Relaxed structures from a DFT study of interstitial Cl at the 1/2⟨110⟩ 60° dislocation in Cu (Fm-3m)

They can include metastable forms and reference structures, such as a clean host or a free molecule. Learned potentials proposed many of the starting structures, and made any amorphous part.

The defect in the dipole's cell (ClCu630), relaxed in PBEsol with the first 408 atoms held:
631
Lattice="38.3183 0 -0.6299 1.134 24.7042 0.6525 0 0 7.559" pbc="T T T"
Cu 37.302 9.267 -0.253
Cu 34.447 11.239 -0.177
Cu 16.905 5.121 -0.135
Cu 22.924 6.986 -0.073
Cu 27.272 6.958 -0.053
Cu 31.613 7.018 -0.056
Cu 18.603 7.118 -0.092
Cu 35.933 7.139 -0.117
Cu 33.022 9.123 -0.106
Cu 30.176 11.139 -0.064
Cu 36.321 1.027 0.007
Cu 33.232 2.956 -0.027
Cu 37.722 3.107 0.033
Cu 30.205 4.933 -0.049
Cu 34.618 5.036 -0.019
Cu 24.434 9.028 -0.037
Cu 28.729 9.04 -0.048
Cu 20.152 9.137 -0.045
Cu 1.882 7.311 0.271
Cu 36.044 23.65 0.636
Cu 2.519 1.179 0.718
Cu 0.779 5.183 0.729
Cu 37.773 19.651 0.664
Cu 39.147 21.733 0.676
Cu 3.948 3.23 0.837
Cu 36.519 17.538 0.844
Cu 7.054 1.239 0.867
Cu 38.01 13.446 0.908
Cu 11.574 1.232 0.953
Cu 8.514 3.272 1.002
Cu 5.376 5.264 1.049
Cu 36.582 11.314 0.997
Cu 35.155 15.408 1.004
Cu 13.071 3.241 1.051
Cu 19.151 5.034 1.129
Cu 14.624 5.216 1.125
Cu 9.965 5.306 1.124
Cu 38.073 7.225 1.056
Cu 35.164 9.186 1.094
Cu 33.741 13.292 1.095
Cu 34.068 0.947 1.237
Cu 31.001 2.902 1.207
Cu 28.002 4.907 1.194
Cu 32.408 4.977 1.225
Cu 20.756 7.04 1.176
Cu 25.098 6.959 1.198
Cu 29.444 6.98 1.209
Cu 33.777 7.071 1.185
Cu 16.478 7.215 1.163
Cu 8.213 7.37 1.197
Cu 12.332 7.409 1.169
Cu 26.582 9.021 1.222
Cu 22.288 9.067 1.22
Cu 30.876 9.075 1.191
Cu 18.027 9.23 1.212
Cu 13.807 9.441 1.219
Cu 9.595 9.493 1.25
Cu 32.311 11.181 1.15
Cu 35.471 3.026 1.258
Cu 36.843 5.107 1.274
Cu 5.38 9.435 1.33
Cu 19.519 11.247 1.256
Cu 6.79 11.538 1.327
Cu 15.279 11.455 1.26
Cu 11.032 11.574 1.276
Cu 16.753 13.47 1.3
Cu 8.23 13.638 1.325
Cu 12.496 13.624 1.302
Cu 9.696 15.72 1.333
Cu 13.987 15.659 1.337
Cu 6.839 17.767 1.347
Cu 3.883 19.775 1.335
Cu 2.234 23.81 1.326
Cu 4.005 7.338 1.35
Cu 2.533 11.462 1.442
Cu 3.964 13.57 1.393
Cu 1.111 15.571 1.445
Cu 5.401 15.675 1.358
Cu 2.503 17.683 1.365
Cu 11.186 17.778 1.36
Cu 8.288 19.837 1.367
Cu 12.703 19.811 1.406
Cu 5.296 21.849 1.355
Cu 9.753 21.882 1.421
Cu 6.732 23.905 1.412
Cu 1.119 9.351 1.524
Cu 14.21 21.822 1.469
Cu 11.227 23.913 1.505
Cu 0.26 1.11 1.93
Cu 35.528 19.575 1.856
Cu 36.899 21.653 1.904
Cu 38.3 23.733 1.927
Cu 1.669 3.186 1.986
Cu 38.663 17.619 2.031
Cu 4.785 1.219 2.052
Cu 9.318 1.248 2.18
Cu 13.827 1.177 2.232
Cu 6.231 3.251 2.2
Cu 3.078 5.236 2.17
Cu 38.716 11.397 2.162
Cu 37.29 15.494 2.156
Cu 15.343 3.156 2.32
Cu 10.794 3.279 2.294
Cu 37.302 9.267 2.267
Cu 34.447 11.239 2.343
Cu 35.876 13.363 2.262
Cu 16.905 5.121 2.384
Cu 7.662 5.286 2.365
Cu 12.299 5.29 2.387
Cu 22.924 6.986 2.447
Cu 18.603 7.118 2.427
Cu 35.933 7.139 2.403
Cu 14.389 7.326 2.424
Cu 10.282 7.41 2.438
Cu 33.022 9.123 2.414
Cu 36.321 1.027 2.526
Cu 33.232 2.956 2.492
Cu 30.205 4.933 2.47
Cu 34.618 5.036 2.501
Cu 27.272 6.958 2.466
Cu 31.613 7.018 2.463
Cu 6.117 7.343 2.503
Cu 24.434 9.028 2.483
Cu 28.729 9.04 2.472
Cu 20.152 9.137 2.475
Cu 15.915 9.339 2.473
Cu 7.49 9.461 2.54
Cu 11.7 9.499 2.49
Cu 30.176 11.139 2.456
Cu 17.398 11.351 2.517
Cu 13.156 11.537 2.525
Cu 37.722 3.107 2.552
Cu 4.665 11.505 2.634
Cu 8.911 11.566 2.556
Cu 6.098 13.609 2.611
Cu 10.362 13.648 2.569
Cu 14.627 13.561 2.56
Cu 7.548 15.706 2.6
Cu 11.843 15.705 2.593
Cu 4.669 17.732 2.61
Cu 13.359 17.744 2.632
Cu 9.011 17.784 2.611
Cu 1.675 19.72 2.579
Cu 6.086 19.815 2.609
Cu 10.493 19.836 2.647
Cu 3.066 21.799 2.589
Cu 7.524 21.876 2.647
Cu 4.482 23.87 2.623
Cu 3.256 9.406 2.669
Cu 1.828 13.517 2.715
Cu 3.254 15.63 2.651
Cu 11.98 21.866 2.709
Cu 8.982 23.918 2.724
Cu 1.882 7.311 2.79
Cu 13.468 23.881 2.791
Cu 2.519 1.179 3.238
Cu 0.779 5.183 3.249
Cu 37.773 19.651 3.183
Cu 39.147 21.733 3.195
Cu 36.044 23.65 3.156
Cu 7.054 1.239 3.387
Cu 3.948 3.23 3.357
Cu 38.01 13.446 3.427
Cu 36.519 17.538 3.364
Cu 11.574 1.232 3.472
Cu 8.514 3.272 3.521
Cu 36.582 11.314 3.517
Cu 35.155 15.408 3.524
Cu 13.071 3.241 3.571
Cu 19.151 5.034 3.649
Cu 14.624 5.216 3.644
Cu 5.376 5.264 3.569
Cu 9.965 5.306 3.644
Cu 38.073 7.225 3.576
Cu 35.164 9.186 3.614
Cu 33.741 13.292 3.615
Cu 31.001 2.902 3.727
Cu 28.002 4.907 3.713
Cu 32.408 4.977 3.744
Cu 20.756 7.04 3.696
Cu 25.098 6.959 3.718
Cu 29.444 6.98 3.729
Cu 33.777 7.071 3.705
Cu 16.478 7.215 3.683
Cu 8.213 7.37 3.717
Cu 12.332 7.409 3.689
Cu 26.582 9.021 3.741
Cu 22.288 9.067 3.739
Cu 30.876 9.075 3.711
Cu 18.027 9.23 3.732
Cu 13.807 9.441 3.739
Cu 32.311 11.181 3.669
Cu 34.068 0.947 3.757
Cu 35.471 3.026 3.777
Cu 36.843 5.107 3.793
Cu 5.38 9.435 3.849
Cu 9.595 9.493 3.769
Cu 19.519 11.247 3.776
Cu 6.79 11.538 3.847
Cu 15.279 11.455 3.779
Cu 11.032 11.574 3.796
Cu 16.753 13.47 3.819
Cu 8.23 13.638 3.844
Cu 12.496 13.624 3.822
Cu 2.234 23.81 3.846
Cu 4.005 7.338 3.87
Cu 3.964 13.57 3.913
Cu 5.401 15.675 3.878
Cu 9.696 15.72 3.853
Cu 13.987 15.659 3.857
Cu 2.503 17.683 3.885
Cu 6.839 17.767 3.866
Cu 11.186 17.778 3.88
Cu 3.883 19.775 3.854
Cu 8.288 19.837 3.887
Cu 12.703 19.811 3.925
Cu 5.296 21.849 3.875
Cu 9.753 21.882 3.941
Cu 6.732 23.905 3.932
Cu 1.119 9.351 4.043
Cu 2.533 11.462 3.961
Cu 1.111 15.571 3.965
Cu 14.21 21.822 3.989
Cu 11.227 23.913 4.024
Cu 0.26 1.11 4.449
Cu 35.528 19.575 4.376
Cu 36.899 21.653 4.424
Cu 38.3 23.733 4.447
Cu 1.669 3.186 4.505
Cu 38.663 17.619 4.55
Cu 4.785 1.219 4.571
Cu 9.318 1.248 4.7
Cu 6.231 3.251 4.719
Cu 3.078 5.236 4.69
Cu 38.716 11.397 4.681
Cu 37.29 15.494 4.676
Cu 13.827 1.177 4.751
Cu 15.343 3.156 4.84
Cu 10.794 3.279 4.814
Cu 37.302 9.267 4.786
Cu 35.876 13.363 4.781
Cu 16.905 5.121 4.904
Cu 7.662 5.286 4.885
Cu 12.299 5.29 4.907
Cu 18.603 7.118 4.947
Cu 35.933 7.139 4.922
Cu 14.389 7.326 4.943
Cu 33.022 9.123 4.934
Cu 34.447 11.239 4.862
Cu 36.321 1.027 5.046
Cu 33.232 2.956 5.012
Cu 30.205 4.933 4.99
Cu 34.618 5.036 5.02
Cu 22.924 6.986 4.966
Cu 27.272 6.958 4.986
Cu 31.613 7.018 4.983
Cu 6.117 7.343 5.022
Cu 10.282 7.41 4.958
Cu 24.434 9.028 5.003
Cu 28.729 9.04 4.992
Cu 20.152 9.137 4.994
Cu 15.915 9.339 4.992
Cu 11.7 9.499 5.01
Cu 30.176 11.139 4.975
Cu 17.398 11.351 5.037
Cu 13.156 11.537 5.045
Cu 37.722 3.107 5.072
Cu 7.49 9.461 5.06
Cu 8.911 11.566 5.076
Cu 6.098 13.609 5.131
Cu 10.362 13.648 5.089
Cu 14.627 13.561 5.08
Cu 7.548 15.706 5.12
Cu 11.843 15.705 5.113
Cu 4.669 17.732 5.129
Cu 9.011 17.784 5.13
Cu 1.675 19.72 5.099
Cu 6.086 19.815 5.129
Cu 3.066 21.799 5.109
Cu 4.482 23.87 5.142
Cu 3.256 9.406 5.188
Cu 4.665 11.505 5.153
Cu 1.828 13.517 5.234
Cu 3.254 15.63 5.17
Cu 13.359 17.744 5.151
Cu 10.493 19.836 5.167
Cu 7.524 21.876 5.167
Cu 11.98 21.866 5.229
Cu 8.982 23.918 5.244
Cu 1.882 7.311 5.31
Cu 13.468 23.881 5.311
Cu 37.773 19.651 5.703
Cu 39.147 21.733 5.715
Cu 36.044 23.65 5.675
Cu 2.519 1.179 5.758
Cu 0.779 5.183 5.768
Cu 7.054 1.239 5.907
Cu 3.948 3.23 5.877
Cu 38.01 13.446 5.947
Cu 36.519 17.538 5.883
Cu 11.574 1.232 5.992
Cu 8.514 3.272 6.041
Cu 36.582 11.314 6.036
Cu 35.155 15.408 6.043
Cu 13.071 3.241 6.09
Cu 5.376 5.264 6.088
Cu 38.073 7.225 6.096
Cu 35.164 9.186 6.133
Cu 33.741 13.292 6.134
Cu 31.001 2.902 6.247
Cu 28.002 4.907 6.233
Cu 19.151 5.034 6.168
Cu 14.624 5.216 6.164
Cu 9.965 5.306 6.164
Cu 20.756 7.04 6.215
Cu 25.098 6.959 6.237
Cu 29.444 6.98 6.249
Cu 33.777 7.071 6.224
Cu 16.478 7.215 6.202
Cu 8.213 7.37 6.236
Cu 12.332 7.409 6.209
Cu 30.876 9.075 6.231
Cu 32.311 11.181 6.189
Cu 34.068 0.947 6.277
Cu 35.471 3.026 6.297
Cu 32.408 4.977 6.264
Cu 36.843 5.107 6.313
Cu 26.582 9.021 6.261
Cu 22.288 9.067 6.259
Cu 18.027 9.23 6.251
Cu 13.807 9.441 6.258
Cu 9.595 9.493 6.289
Cu 19.519 11.247 6.296
Cu 15.279 11.455 6.299
Cu 11.032 11.574 6.316
Cu 16.753 13.47 6.339
Cu 12.496 13.624 6.342
Cu 4.005 7.338 6.389
Cu 5.38 9.435 6.369
Cu 6.79 11.538 6.367
Cu 3.964 13.57 6.433
Cu 8.23 13.638 6.364
Cu 5.401 15.675 6.397
Cu 9.696 15.72 6.373
Cu 13.987 15.659 6.377
Cu 2.503 17.683 6.404
Cu 6.839 17.767 6.386
Cu 11.186 17.778 6.4
Cu 3.883 19.775 6.374
Cu 8.288 19.837 6.406
Cu 12.703 19.811 6.445
Cu 5.296 21.849 6.395
Cu 2.234 23.81 6.365
Cu 2.533 11.462 6.481
Cu 1.111 15.571 6.484
Cu 14.21 21.822 6.509
Cu 9.753 21.882 6.461
Cu 6.732 23.905 6.452
Cu 11.227 23.913 6.544
Cu 1.119 9.351 6.563
Cu 35.528 19.575 6.895
Cu 36.899 21.653 6.944
Cu 0.26 1.11 6.969
Cu 1.669 3.186 7.025
Cu 38.3 23.733 6.966
Cu 4.785 1.219 7.091
Cu 38.663 17.619 7.07
Cu 9.318 1.248 7.22
Cu 6.231 3.251 7.239
Cu 3.078 5.236 7.209
Cu 38.716 11.397 7.201
Cu 37.29 15.494 7.196
Cu 13.827 1.177 7.271
Cu 10.794 3.279 7.334
Cu 35.876 13.363 7.301
Cu 15.343 3.156 7.359
Cu 7.662 5.286 7.405
Cu 12.299 5.29 7.426
Cu 6.117 7.343 7.542
Cu 14.389 7.326 7.463
Cu 10.282 7.41 7.478
Cu 15.915 9.339 7.512
Cu 11.7 9.499 7.53
Cu 7.49 9.461 7.58
Cu 17.398 11.351 7.556
Cu 13.156 11.537 7.565
Cu 8.911 11.566 7.595
Cu 10.362 13.648 7.61
Cu 14.627 13.561 7.599
Cu 7.548 15.706 7.64
Cu 11.843 15.705 7.633
Cu 4.669 17.732 7.649
Cu 1.675 19.72 7.619
Cu 6.086 19.815 7.648
Cu 3.066 21.799 7.628
Cu 3.256 9.406 7.708
Cu 4.665 11.505 7.673
Cu 6.098 13.609 7.651
Cu 3.254 15.63 7.69
Cu 13.359 17.744 7.671
Cu 9.011 17.784 7.651
Cu 10.493 19.836 7.686
Cu 7.524 21.876 7.688
Cu 11.98 21.866 7.75
Cu 4.482 23.87 7.662
Cu 1.828 13.517 7.754
Cu 8.982 23.918 7.763
Cu 13.468 23.881 7.83
Cu 18.327 1.014 -0.258
Cu 22.826 0.851 -0.209
Cu 19.851 2.98 -0.177
Cu 27.335 0.836 -0.122
Cu 24.317 2.865 -0.127
Cu 28.774 2.875 -0.074
Cu 25.798 4.901 -0.08
Cu 21.378 4.968 -0.115
Cu 31.612 13.235 -0.096
Cu 31.829 0.894 -0.049
Cu 25.912 11.078 -0.017
Cu 21.645 11.159 -0.005
Cu 23.117 13.179 0.026
Cu 27.367 13.158 -0.008
Cu 24.587 15.199 0.05
Cu 28.803 15.246 0.001
Cu 30.213 17.365 -0.005
Cu 26.037 17.268 0.083
Cu 21.836 17.362 0.133
Cu 28.872 19.465 0.273
Cu 20.865 21.592 0.264
Cu 23.295 19.31 0.414
Cu 30.173 21.52 0.441
Cu 25.618 21.576 0.405
Cu 27.037 23.524 0.442
Cu 22.448 23.559 0.357
Cu 33.294 19.517 0.477
Cu 34.661 21.582 0.598
Cu 31.56 23.55 0.556
Cu 20.579 0.923 1.022
Cu 16.076 1.102 0.988
Cu 25.074 0.817 1.098
Cu 22.088 2.91 1.105
Cu 17.601 3.069 1.07
Cu 32.3 17.387 1.128
Cu 29.578 0.85 1.179
Cu 26.544 2.856 1.161
Cu 23.591 4.921 1.162
Cu 28.045 11.098 1.225
Cu 29.489 13.195 1.218
Cu 30.912 15.291 1.197
Cu 23.777 11.099 1.251
Cu 25.246 13.142 1.27
Cu 20.991 13.261 1.294
Cu 26.694 15.228 1.297
Cu 22.465 15.265 1.333
Cu 18.238 15.484 1.342
Cu 28.094 17.375 1.312
Cu 23.97 17.236 1.372
Cu 19.748 17.502 1.398
Cu 15.498 17.675 1.381
Cu 17.041 19.692 1.438
Cu 26.527 19.425 1.455
Cu 21.289 19.529 1.506
Cu 18.636 21.69 1.5
Cu 31.046 19.479 1.589
Cu 23.163 21.484 1.571
Cu 27.877 21.479 1.627
Cu 24.706 23.507 1.649
Cu 20.184 23.667 1.581
Cu 15.701 23.826 1.553
Cu 32.414 21.529 1.788
Cu 29.286 23.512 1.76
Cu 33.803 23.588 1.861
Cu 34.406 17.442 2.226
Cu 22.825 0.855 2.311
Cu 18.326 1.016 2.263
Cu 19.852 2.978 2.343
Cu 27.321 0.817 2.397
Cu 24.317 2.87 2.392
Cu 28.77 2.869 2.446
Cu 25.799 4.903 2.439
Cu 21.378 4.969 2.405
Cu 31.615 13.231 2.422
Cu 33.033 15.332 2.365
Cu 31.826 0.891 2.469
Cu 25.913 11.083 2.502
Cu 21.644 11.158 2.515
Cu 23.117 13.175 2.546
Cu 27.369 13.162 2.509
Cu 28.796 15.28 2.509
Cu 30.189 17.379 2.51
Cu 18.875 13.369 2.557
Cu 24.588 15.191 2.578
Cu 20.36 15.393 2.596
Cu 16.116 15.576 2.6
Cu 26.01 17.333 2.612
Cu 21.894 17.432 2.637
Cu 17.626 17.594 2.65
Cu 24.154 19.408 2.705
Cu 28.781 19.452 2.745
Cu 19.182 19.615 2.719
Cu 14.876 19.76 2.684
Cu 16.421 21.766 2.749
Cu 25.535 21.442 2.823
Cu 20.866 21.625 2.777
Cu 17.939 23.751 2.828
Cu 22.441 23.572 2.867
Cu 33.3 19.514 2.992
Cu 30.146 21.494 2.959
Cu 27 23.478 2.968
Cu 34.663 21.582 3.117
Cu 31.552 23.539 3.074
Cu 20.578 0.924 3.545
Cu 16.077 1.102 3.509
Cu 25.071 0.822 3.612
Cu 22.089 2.91 3.624
Cu 17.601 3.068 3.59
Cu 32.303 17.378 3.635
Cu 29.58 0.849 3.696
Cu 26.543 2.857 3.677
Cu 23.592 4.922 3.682
Cu 28.045 11.098 3.744
Cu 29.488 13.196 3.73
Cu 30.913 15.286 3.705
Cu 23.777 11.099 3.772
Cu 25.247 13.14 3.795
Cu 20.991 13.264 3.81
Cu 26.694 15.23 3.802
Cu 22.462 15.274 3.843
Cu 28.095 17.365 3.844
Cu 18.24 15.485 3.859
Cu 23.962 17.248 3.885
Cu 19.758 17.506 3.9
Cu 15.498 17.675 3.902
Cu 26.505 19.413 3.929
Cu 21.348 19.527 3.934
Cu 17.039 19.692 3.961
Cu 23.178 21.496 4.028
Cu 18.634 21.692 4.027
Cu 31.07 19.471 4.09
Cu 27.892 21.458 4.149
Cu 20.183 23.666 4.106
Cu 15.701 23.826 4.073
Cu 24.705 23.514 4.151
Cu 32.418 21.529 4.303
Cu 29.29 23.51 4.274
Cu 33.804 23.589 4.38
Cu 34.403 17.443 4.747
Cu 22.826 0.855 4.834
Cu 18.328 1.013 4.784
Cu 27.333 0.835 4.914
Cu 24.317 2.868 4.911
Cu 19.851 2.979 4.864
Cu 21.378 4.968 4.924
Cu 31.612 13.234 4.942
Cu 33.029 15.334 4.886
Cu 31.83 0.894 4.988
Cu 28.774 2.875 4.965
Cu 25.798 4.901 4.959
Cu 25.913 11.077 5.022
Cu 21.644 11.16 5.033
Cu 27.367 13.158 5.026
Cu 28.804 15.245 5.018
Cu 30.222 17.348 5.015
Cu 23.383 19.295 5.039
Cu 23.116 13.182 5.064
Cu 18.872 13.363 5.076
Cu 24.585 15.201 5.097
Cu 20.347 15.375 5.115
Cu 16.117 15.577 5.119
Cu 26.028 17.277 5.132
Cu 21.841 17.374 5.153
Cu 17.634 17.595 5.165
Cu 28.906 19.436 5.217
Cu 19.206 19.606 5.226
Cu 14.876 19.76 5.205
Cu 20.874 21.594 5.279
Cu 25.649 21.569 5.251
Cu 16.416 21.767 5.269
Cu 17.939 23.75 5.35
Cu 22.447 23.569 5.377
Cu 33.299 19.516 5.517
Cu 30.176 21.511 5.479
Cu 27.036 23.523 5.485
Cu 34.662 21.583 5.636
Cu 31.561 23.548 5.593
Cu 16.076 1.102 6.028
Cu 25.071 0.824 6.133
Cu 20.58 0.918 6.065
Cu 22.087 2.91 6.145
Cu 17.601 3.068 6.109
Cu 29.589 0.86 6.216
Cu 26.544 2.86 6.199
Cu 23.592 4.92 6.203
Cu 30.907 15.288 6.233
Cu 32.304 17.384 6.163
Cu 23.776 11.1 6.29
Cu 28.044 11.098 6.264
Cu 25.245 13.136 6.311
Cu 29.487 13.19 6.254
Cu 20.989 13.256 6.331
Cu 26.697 15.207 6.327
Cu 28.156 17.268 6.34
Cu 22.453 15.257 6.368
Cu 18.235 15.481 6.38
Cu 23.92 17.244 6.414
Cu 19.745 17.494 6.429
Cu 15.501 17.675 6.42
Cu 26.938 19.286 6.45
Cu 21.345 19.498 6.485
Cu 17.045 19.691 6.476
Cu 18.639 21.686 6.54
Cu 31.059 19.477 6.624
Cl 24.878 19.889 6.571
Cu 23.029 21.527 6.579
Cu 20.186 23.657 6.623
Cu 15.702 23.826 6.593
Cu 27.924 21.508 6.674
Cu 24.707 23.492 6.673
Cu 32.421 21.533 6.825
Cu 29.309 23.534 6.796
Cu 33.805 23.59 6.901
Cu 34.404 17.444 7.268
Cu 33.029 15.336 7.406
Cu 18.871 13.362 7.596
Cu 20.346 15.37 7.638
Cu 16.116 15.576 7.64
Cu 17.629 17.593 7.689
Cu 19.196 19.604 7.743
Cu 14.877 19.76 7.723
Cu 16.418 21.766 7.787
Cu 17.94 23.749 7.867
